Relaxed structures: I4/mmm CsAuCl3(100) on C2/m Ca3V2O8(100)

1 cell of CsAuCl3(100) on 2 of Ca3V2O8(100), with [010] along [001]; the film is strained by +1.7% and −4.0% in the plane and +2.2% along its normal. The learned potential PET-MAD placed the film on the substrate, for up to three pairs of terminations. DFT then relaxed up to 6 Å on each side of the interface, with the rest of the substrate held and the rest of the film rigid, and the same atoms of each slab alone.

The interface (14 Au, 30 Ca, 42 Cl, 14 Cs, 80 O and 20 V atoms), relaxed in r2SCAN+rVV10:
200
Lattice="0 7.0354 0 -10.9668 0 0 0 0 61.44" pbc="T T F"
O -8.87 4.153 6.633
O -3.386 4.153 6.633
O -8.957 1.525 7.381
O -3.473 1.525 7.381
Ca -10.889 4.885 7.356
Ca -5.406 4.885 7.356
V -8.394 3.038 7.805
V -2.911 3.038 7.805
O -6.66 3.152 8.182
O -1.176 3.152 8.182
O -6.8 6.466 8.423
O -1.317 6.466 8.423
O -9.698 6.131 8.847
O -4.215 6.131 8.847
Ca -10.734 1.307 8.886
Ca -5.25 1.307 8.886
O -9.394 3.381 9.202
O -3.91 3.381 9.202
V -8.136 6.451 9.497
V -2.652 6.451 9.497
O -8.272 0.863 10.369
O -2.788 0.863 10.369
Ca -10.896 4.714 10.535
Ca -5.413 4.714 10.535
O -7.832 5.219 10.653
O -2.349 5.219 10.653
O -5.661 2.42 10.961
O -0.178 2.42 10.961
Ca -8.152 2.927 11.3
Ca -2.669 2.927 11.3
O -10.9 6.73 11.471
O -5.417 6.73 11.471
V -5.483 1.21 12.172
V 0 1.21 12.172
O -9.564 4.289 12.842
O -6.886 4.289 12.842
O -4.081 4.289 12.842
O -1.403 4.289 12.842
Ca -8.225 6.346 12.993
Ca -2.742 6.346 12.993
O -9.564 1.368 13.144
O -6.886 1.368 13.144
O -4.081 1.368 13.144
O -1.403 1.368 13.144
V -5.483 4.446 13.814
V 0 4.446 13.814
O -5.483 5.962 14.558
O 0 5.962 14.558
Ca -8.225 2.64 14.655
Ca -2.742 2.64 14.655
O -5.483 3.215 15.009
O 0 3.215 15.009
O -8.225 0.326 15.237
O -2.742 0.326 15.237
Ca -5.483 0.901 15.59
Ca 0 0.901 15.59
O -8.225 4.614 15.688
O -2.742 4.614 15.688
V -8.225 6.13 16.432
V -2.742 6.13 16.432
O -9.628 2.173 17.102
O -6.822 2.173 17.102
O -4.144 2.173 17.102
O -1.339 2.173 17.102
Ca -5.483 4.231 17.253
Ca 0 4.231 17.253
O -9.628 6.288 17.404
O -6.822 6.288 17.404
O -4.144 6.288 17.404
O -1.339 6.288 17.404
V -8.225 2.331 18.074
V -2.742 2.331 18.074
O -8.225 3.847 18.818
O -2.742 3.847 18.818
Ca -5.483 0.525 18.915
Ca 0 0.525 18.915
O -8.225 1.1 19.269
O -2.742 1.1 19.269
O -5.483 5.246 19.497
O 0 5.246 19.497
O -5.483 2.499 19.948
O 0 2.499 19.948
Ca -8.225 5.821 19.85
Ca -2.742 5.821 19.85
V -5.483 4.015 20.692
V 0 4.015 20.692
O -9.564 0.058 21.361
O -6.886 0.058 21.361
O -4.081 0.058 21.361
O -1.403 0.058 21.361
Ca -8.225 2.115 21.513
Ca -2.742 2.115 21.513
O -9.564 4.173 21.664
O -6.886 4.173 21.664
O -4.081 4.173 21.664
O -1.403 4.173 21.664
V -10.965 0.221 22.327
V -5.471 0.206 22.324
O -0.066 1.743 23.027
O -5.527 1.708 23.063
Ca -8.305 5.542 23.133
Ca -2.79 5.475 23.197
O -10.808 6.041 23.548
O -5.282 6.022 23.529
O -8.537 3.213 23.771
O -3.166 3.186 23.865
Ca -5.582 3.732 24.029
O -8.111 0.548 24.098
Ca -10.946 3.697 24.14
O -2.655 0.494 24.165
V -2.87 1.947 25.016
V -8.311 1.997 24.951
O -7.165 5.122 25.184
O -1.656 5.04 25.313
Ca -5.807 0.088 25.551
Ca -0.344 0.052 25.628
O -6.787 2.327 25.69
O -1.346 2.261 25.738
O -9.744 2.028 25.889
O -4.219 1.875 26.075
O -9.86 5.187 26.283
O -4.413 5.203 26.343
V -8.119 5.38 26.607
V -2.677 5.316 26.695
O -7.618 6.908 27.096
O -2.139 6.813 27.234
Ca -5.538 3.363 27.295
Ca -0.118 3.398 27.307
O -7.54 4.324 27.782
O -2.249 4.197 27.885
Cl -10.072 1.238 28.944
Cl -10.123 4.582 29.62
Cl -6.365 2.428 29.866
Cs -7.151 6.109 30.182
Cs -2.034 6.244 30.29
Au -4.163 2.553 30.424
Au -9.899 2.593 30.845
Cl -1.961 2.675 30.964
Cl -9.731 0.731 32.206
Cl -4.58 0.654 32.73
Cl -9.78 3.948 32.725
Cl -4.608 4.406 32.726
Cl -1.327 6.074 34.326
Cs -1.77 2.539 34.45
Au -4.548 6.043 34.389
Au -9.965 6.061 34.415
Cs -7.182 2.484 34.507
Cl -7.643 6.037 34.523
Cl -4.507 0.648 36.069
Cl -4.491 4.399 36.068
Cl -9.98 0.884 36.458
Cl -9.989 4.165 36.462
Au -9.983 2.524 38.138
Cl -6.825 2.534 38.14
Au -4.498 2.523 38.139
Cl -2.172 2.511 38.139
Cs -7.226 6.044 38.136
Cs -1.775 6.039 38.138
Cl -9.974 0.881 39.813
Cl -9.99 4.166 39.814
Cl -4.506 0.648 40.207
Cl -4.496 4.402 40.203
Cs -7.259 2.521 41.883
Cs -1.743 2.526 41.881
Au -9.981 6.041 41.885
Cl -7.655 6.029 41.884
Au -4.5 6.041 41.883
Cl -1.341 6.051 41.886
Cl -4.507 0.648 43.559
Cl -4.491 4.399 43.558
Cl -9.98 0.884 43.948
Cl -9.989 4.165 43.952
Au -9.983 2.524 45.628
Cl -6.825 2.534 45.631
Au -4.498 2.523 45.63
Cl -2.172 2.511 45.629
Cs -7.226 6.044 45.627
Cs -1.775 6.039 45.628
Cl -9.974 0.881 47.303
Cl -9.99 4.166 47.304
Cl -4.506 0.648 47.698
Cl -4.496 4.402 47.693
Cs -7.248 2.518 49.391
Cs -1.747 2.522 49.391
Au -9.981 6.04 49.417
Cl -7.66 6.033 49.4
Au -4.5 6.039 49.381
Cl -1.335 6.038 49.399
Cl -4.504 0.639 51.063
Cl -4.493 4.403 51.06
Cl -9.986 0.917 51.508
Cl -9.983 4.131 51.514
Cs -1.666 6.029 53.051
Cs -7.335 6.05 53.056
Au -9.985 2.522 53.209
Cl -6.789 2.529 53.332
Au -4.5 2.524 53.29
Cl -2.212 2.503 53.32
Cl -9.989 0.82 54.792
Cl -9.987 4.222 54.795

The strained slab of I4/mmm CsAuCl3(100) alone (14 Au, 42 Cl and 14 Cs atoms), relaxed in r2SCAN+rVV10:
70
Lattice="0 7.0354 0 -10.9668 0 0 0 0 40.32" pbc="T T F"
Cl -10.008 0.792 7.266
Cl -10.006 4.142 7.266
Cl -6.805 2.472 8.775
Au -4.519 2.465 8.791
Cl -2.233 2.461 8.796
Au -10.004 2.467 8.86
Cs -7.377 5.991 8.988
Cs -1.667 5.98 8.996
Cl -10.003 0.856 10.548
Cl -10.001 4.079 10.547
Cl -4.526 0.587 11.006
Cl -4.518 4.345 11.005
Cs -7.262 2.466 12.648
Cs -1.775 2.465 12.643
Cl -7.68 5.982 12.647
Cl -1.357 5.984 12.649
Au -10.002 5.983 12.651
Au -4.519 5.983 12.669
Cl -4.524 0.59 14.342
Cl -4.508 4.341 14.34
Cl -9.996 0.826 14.73
Cl -10.006 4.107 14.735
Au -10 2.466 16.41
Cl -6.841 2.476 16.413
Au -4.515 2.465 16.412
Cl -2.189 2.453 16.412
Cs -7.243 5.986 16.409
Cs -1.792 5.981 16.41
Cl -9.991 0.823 18.085
Cl -10.007 4.108 18.087
Cl -4.523 0.59 18.48
Cl -4.513 4.344 18.476
Cs -7.276 2.463 20.155
Cs -1.76 2.468 20.154
Au -9.998 5.983 20.157
Cl -7.672 5.97 20.157
Au -4.517 5.983 20.155
Cl -1.358 5.993 20.158
Cl -4.524 0.59 21.832
Cl -4.508 4.341 21.831
Cl -9.996 0.826 22.221
Cl -10.006 4.107 22.225
Au -10 2.466 23.901
Cl -6.841 2.476 23.903
Au -4.515 2.465 23.902
Cl -2.189 2.453 23.902
Cs -7.243 5.986 23.899
Cs -1.792 5.981 23.901
Cl -9.991 0.823 25.576
Cl -10.007 4.108 25.577
Cl -4.523 0.59 25.97
Cl -4.513 4.344 25.966
Cs -7.265 2.46 27.663
Cs -1.763 2.464 27.664
Au -9.998 5.982 27.689
Cl -7.676 5.975 27.672
Au -4.517 5.981 27.654
Cl -1.352 5.98 27.671
Cl -4.521 0.581 29.335
Cl -4.51 4.345 29.332
Cl -10.003 0.859 29.781
Cl -10 4.073 29.786
Cs -7.351 5.992 31.328
Cs -1.683 5.971 31.324
Au -10.002 2.464 31.482
Cl -2.229 2.445 31.592
Cl -6.806 2.471 31.604
Au -4.517 2.466 31.562
Cl -10.006 0.762 33.065
Cl -10.003 4.164 33.067
